Relaxed structures from a DFT study of an In dangling bond (backed by two P and one O) near the interface of Al2O3 on In-terminated InP(001)

They can include metastable forms and reference structures, such as a clean host or a free molecule. Learned potentials proposed many of the starting structures, and made any amorphous part.

A reaction's end (Al58H3In56O98P48, charge +1), relaxed in HSE06:
263
Lattice="11.8136 0 0 0 11.8136 0 0.3338 0.4991 31.6408" pbc="T T T"
In 6.415 5.721 0.011
In 0.496 0.135 0.077
O 7.873 10.838 0.109
In 8.966 3.08 0.164
In 2.732 3.333 0.243
In 11.483 6.319 0.176
In 6.067 0.033 0.443
In 8.911 9.231 0.911
In 2.914 9.096 0.977
P 4.509 4.749 1.564
P 7.408 1.778 1.708
P 10.281 4.658 1.702
P 1.53 1.715 1.819
P 1.349 7.421 1.846
P 7.305 7.484 1.768
P 10.631 10.778 1.864
P 4.534 10.631 2.033
In 5.891 3.27 3.148
In 8.959 0.309 3.207
In 11.81 3.197 3.185
In 3.052 6.078 3.217
In 8.836 6.095 3.255
In 0.035 9.113 3.316
In 2.965 0.329 3.379
In 5.961 8.987 3.362
P 4.529 1.775 4.737
P 10.362 1.773 4.749
P 1.537 4.62 4.678
P 7.374 4.638 4.738
P 10.351 7.583 4.711
P 7.49 10.568 4.675
P 4.414 7.58 4.782
P 1.543 10.56 4.789
In 0.066 6.122 6.149
In 5.992 0.222 6.157
In 11.835 0.246 6.189
In 2.995 3.185 6.204
In 8.875 3.201 6.222
In 5.937 6.121 6.223
In 8.916 9.088 6.19
In 2.991 9.093 6.262
P 1.522 1.7 7.673
P 7.428 1.691 7.688
P 4.463 4.647 7.694
P 10.397 4.671 7.658
P 1.5 7.593 7.686
P 7.427 7.621 7.669
P 4.504 10.582 7.669
P 10.379 10.564 7.675
In 3.003 0.223 9.136
In 5.947 3.17 9.149
In 11.855 3.18 9.133
In 2.987 6.121 9.145
In 8.932 6.154 9.122
In 5.952 9.091 9.143
In 11.835 9.075 9.147
In 8.911 0.22 9.154
P 4.467 1.7 10.63
P 10.398 1.698 10.625
P 1.506 4.66 10.63
P 7.461 4.663 10.586
P 4.482 7.583 10.608
P 1.51 10.555 10.605
P 7.428 10.555 10.628
P 10.384 7.598 10.658
In 2.955 9.031 12.036
In 5.971 0.24 12.085
In 11.863 0.21 12.101
In 2.973 3.173 12.077
In 8.932 3.207 12.067
In 6.008 6.137 12.062
In 11.867 6.117 12.135
In 8.88 9.069 12.103
P 7.468 1.742 13.54
P 4.533 4.628 13.509
P 4.45 10.508 13.454
P 1.492 1.733 13.586
P 10.386 4.64 13.626
P 1.508 7.623 13.624
P 7.437 7.58 13.623
P 10.344 10.557 13.563
In 3.092 6.119 14.938
In 3.002 11.981 14.897
In 8.938 0.283 15.036
In 5.944 3.148 15.019
In 5.955 9.162 14.978
In 11.714 3.064 15.133
In 8.991 6.164 15.123
In 11.665 8.986 15.078
P 4.731 1.331 16.382
P 1.8 4.414 16.359
P 1.359 10.67 16.361
P 4.551 7.584 16.494
P 7.303 10.734 16.456
P 7.437 4.6 16.611
P 10.532 1.451 16.714
P 10.499 7.445 16.72
In 2.86 9.081 17.544
In 8.847 9.103 17.537
In 3.14 2.67 17.647
In 8.625 2.637 17.723
In 6.326 6.453 17.947
In 1.539 5.706 18.392
O 1.431 7.751 18.401
In 6.041 12.038 18.431
O 7.302 8.102 18.606
In 1.024 11.725 18.66
O 1.573 1.917 18.86
O 7.716 1.389 19.118
O 4.385 3.333 19.161
O 2.686 10.379 19.204
H 9.508 5.567 19.322
O 8.576 10.244 19.375
O 3.273 5.962 19.694
O 4.353 0.709 19.756
O 5.603 10.234 19.8
O 0.708 4.579 19.947
H 9.118 5.218 19.855
O 5.979 5.868 19.948
Al 0.82 8.327 19.907
Al 7.117 9.29 19.911
Al 4.566 4.81 20.019
O 11.159 9.234 19.977
Al 1.113 2.863 20.275
Al 3.974 10.88 20.325
O 11.595 11.665 20.283
Al 10.025 10.688 20.355
Al 4.379 2.237 20.765
Al 7.93 1.439 20.941
O 11.791 7.061 20.866
O 11.373 2.466 20.992
O 2.245 8.362 21.004
O 6.235 2.213 21.118
Al 3.047 6.838 21.21
O 9.499 0.489 21.31
O 2.582 2.925 21.261
Al 0.406 5.492 21.431
O 7.102 8.251 21.392
Al 6.165 6.723 21.534
O 8.515 3.1 21.631
O 4.717 4.029 21.597
Al 10.793 8.421 21.645
O 9.452 9.671 21.723
Al 11.334 0.808 21.864
O 3.156 10.667 21.967
Al 10.226 3.257 22.13
Al 6.677 3.683 22.133
O 2.081 5.645 22.136
O 4.511 6.912 22.123
O 7.269 11.967 22.114
O 4.26 1.161 22.346
O 10.841 4.914 22.376
O 6.881 5.451 22.543
O 1.215 0.922 22.571
Al 3.022 4.071 22.619
Al 2.101 9.296 22.56
O 9.726 7.422 22.664
Al 8.33 8.622 22.741
O 0.28 9.139 22.657
Al 5.931 1.065 22.826
Al 8.903 11.5 23.006
Al 2.827 12.139 23.014
O 10.786 11.497 23.258
O 10.938 2.299 23.431
O 6.476 2.674 23.565
Al 10.155 6.04 23.658
O 2.804 8.097 23.713
O 1.545 3.745 23.764
O 4.093 4.752 23.887
O 8.43 10.013 23.92
Al 1.005 2.048 23.981
Al 3.738 6.561 24.018
Al 11.744 10.274 24.009
O 8.77 1.132 24.129
O 7.508 7.725 24.06
O 1.764 10.353 24.205
Al 7.14 6.03 24.264
O 8.848 5.207 24.446
O 2.749 1.254 24.549
O 6.106 0.436 24.585
O 11.641 6.372 24.576
Al 7.279 1.738 24.806
Al 1.103 5.12 24.88
O 5.243 6.856 24.87
Al 10.223 1.644 25.101
Al 2.347 8.964 25.202
Al 8.097 8.97 25.34
O 12.011 1.436 25.417
Al 4.974 4.55 25.406
O 6.708 4.766 25.419
O 2.538 5.977 25.375
O 10.945 9.584 25.409
O 6.298 9.584 25.621
O 9.387 7.605 25.759
Al 8.449 4.143 25.909
Al 11.3 7.788 25.878
O 10.153 3.34 25.963
Al 3.637 1.407 26.085
O 4.556 2.968 26.14
Al 5.354 8.175 26.076
Al 6.029 11.263 26.072
O 7.771 2.511 26.243
O 1.192 8.327 26.341
O 3.668 8.758 26.317
O 9.669 0.481 26.484
O 0.984 4.298 26.452
O 4.519 11.83 26.747
O 8.546 9.739 26.92
Al 10.217 10.54 26.897
Al 0.695 0.994 27.012
O 4.439 5.33 27.007
Al 11.353 3.61 27.247
Al 2.565 5.097 27.158
O 11.05 6.556 27.197
Al 9.283 6.662 27.247
O 6.535 7.457 27.24
O 12.006 11.193 27.24
O 2.336 1.449 27.317
O 8.605 5.064 27.443
O 6.884 12.111 27.414
Al 8.377 1.306 27.601
Al 2.55 8.11 27.719
Al 4.76 3.654 27.902
O 11.479 2.015 28.043
O 1.882 6.452 28.096
Al 5.519 6.335 28.259
Al 7.634 8.874 28.277
O 3.022 3.805 28.369
O 10.782 9.438 28.418
O 4.127 7.574 28.485
O 4.836 2.088 28.633
O 6.118 4.636 28.625
Al 12.046 6.154 28.562
O 6.07 9.685 28.642
Al 5.349 12.189 28.551
O 8.811 7.488 28.673
O 8.526 2.698 28.75
O 11.643 4.449 28.819
O 1.964 9.546 28.824
Al 0.371 10.389 28.774
Al 7.843 4.269 28.916
Al 3.019 1.933 28.953
O 9.179 12.147 29.038
O 3.655 11.956 29.338
Al 10.624 1.248 29.429
Al 5.131 8.556 29.558
Al 9.991 8.416 29.684
O 11.448 7.126 29.817
O 8.461 9.562 29.767
O 6.05 7.082 29.932
O 11.758 11.733 29.899
Al 2.988 10.51 29.954
Al 8.015 11.224 29.997
O 6.418 12.046 30.029
O 1.688 2.158 30.14
Al 0.533 3.51 30.185
O 8.073 4.838 30.626
O 10.864 2.517 30.724
O 4.12 9.364 30.694
H 4.222 3.055 30.838
O 1.256 4.749 31.203
O 10.355 8.458 31.434
O 2.081 10.837 31.413
